Relaxed structures from a DFT study of a free-standing (110) film of 7 cation layers cut from cubic (Fm-3m) HfO2; bare

They can include metastable forms, forms that only their symmetry keeps from distorting, and reference structures, such as a clean host or a free molecule. Many lattices were held, and may come from another functional. Learned potentials proposed many of the starting structures, and made any amorphous part.

A film (14 Hf and 28 O atoms), relaxed in r2SCAN+rVV10:
42
Lattice="5.0398 0 0 0 7.1274 0 0 0 26.1" pbc="T T F"
O 4.317 5.267 7.016
O 1.437 1.525 7.355
O 4.095 1.785 7.635
Hf 0.119 3.621 7.762
O 1.527 5.314 7.815
Hf 0.189 7 7.772
Hf 2.632 1.702 8.994
O 3.872 3.771 9.341
O 3.845 6.848 9.294
O 1.341 3.282 9.454
O 1.312 0.145 9.552
Hf 2.405 5.292 9.577
O 0.88 5.262 10.915
O 3.494 1.709 10.957
Hf 4.905 3.501 11.26
Hf 4.915 7.073 11.256
O 3.519 5.334 11.437
O 0.853 1.745 11.579
Hf 2.429 1.733 12.824
O 1.255 3.749 13.027
O 1.247 6.838 12.975
O 3.795 0.202 13.119
O 3.787 3.289 13.067
Hf 2.611 5.306 13.27
O 4.189 5.294 14.511
O 1.522 1.702 14.657
Hf 0.136 3.542 14.832
Hf 0.126 7.094 14.84
O 1.546 5.328 15.139
O 4.162 1.783 15.18
Hf 2.636 1.745 16.514
O 3.731 6.894 16.53
O 3.696 3.767 16.653
O 1.2 0.188 16.802
O 1.166 3.256 16.751
Hf 2.402 5.345 17.108
Hf 4.841 0.038 18.322
O 3.517 1.725 18.277
Hf 4.932 3.395 18.332
O 0.915 5.24 18.453
O 3.562 5.585 18.755
O 0.732 1.766 19.084

A film (14 Hf and 28 O atoms), relaxed in r2SCAN+rVV10 with its symmetry held:
42
Lattice="5.0398 0 0 0 7.1274 0 0 0 24.8" pbc="T T F"
O 1.212 1.782 7.019
O 3.828 1.782 7.019
O 1.212 5.346 7.019
O 3.828 5.346 7.019
Hf 0 0 7.27
Hf 0 3.564 7.27
Hf 2.52 1.782 8.664
Hf 2.52 5.346 8.664
O 1.271 0 8.838
O 3.769 0 8.838
O 1.271 3.564 8.838
O 3.769 3.564 8.838
O 1.257 1.782 10.611
O 3.782 1.782 10.611
O 1.257 5.346 10.611
O 3.782 5.346 10.611
Hf 0 0 10.672
Hf 0 3.564 10.672
O 1.26 0 12.4
O 3.779 0 12.4
Hf 2.52 1.782 12.4
O 1.26 3.564 12.4
O 3.779 3.564 12.4
Hf 2.52 5.346 12.4
Hf 0 0 14.128
Hf 0 3.564 14.128
O 1.257 1.782 14.189
O 3.782 1.782 14.189
O 1.257 5.346 14.189
O 3.782 5.346 14.189
O 1.271 0 15.962
O 3.769 0 15.962
O 1.271 3.564 15.962
O 3.769 3.564 15.962
Hf 2.52 1.782 16.136
Hf 2.52 5.346 16.136
Hf 0 0 17.53
Hf 0 3.564 17.53
O 1.212 1.782 17.781
O 3.828 1.782 17.781
O 1.212 5.346 17.781
O 3.828 5.346 17.781

A film (14 Hf and 28 O atoms), relaxed in r2SCAN+rVV10:
42
Lattice="5.0398 0 0 0 7.1274 0 0 0 25" pbc="T T F"
O 1.316 1.786 7.014
O 1.316 5.35 7.014
O 3.946 1.784 7.063
O 3.946 5.348 7.063
Hf 0.182 0.004 7.323
Hf 0.183 3.567 7.323
Hf 2.659 1.785 8.645
Hf 2.659 5.349 8.644
O 1.48 0.004 8.884
O 3.975 0.003 8.884
O 1.481 3.568 8.884
O 3.975 3.566 8.883
O 3.35 1.785 10.653
O 3.349 5.348 10.653
Hf 4.883 0.004 10.785
O 0.822 1.786 10.787
Hf 4.882 3.568 10.785
O 0.821 5.349 10.787
O 1.274 0.004 12.492
O 3.77 0.002 12.495
Hf 2.325 1.786 12.498
O 1.273 3.568 12.492
O 3.77 3.566 12.495
Hf 2.325 5.349 12.498
Hf 4.889 0.005 14.197
O 0.828 1.786 14.198
Hf 4.889 3.568 14.197
O 0.829 5.35 14.199
O 3.358 1.784 14.339
O 3.359 5.348 14.339
O 1.52 0.004 16.112
O 4.012 0.002 16.111
O 1.52 3.567 16.112
O 4.012 3.566 16.111
Hf 2.698 1.785 16.357
Hf 2.698 5.349 16.357
Hf 0.225 0.003 17.67
Hf 0.225 3.567 17.671
O 3.993 1.784 17.932
O 3.993 5.348 17.932
O 1.361 1.786 17.986
O 1.361 5.349 17.985
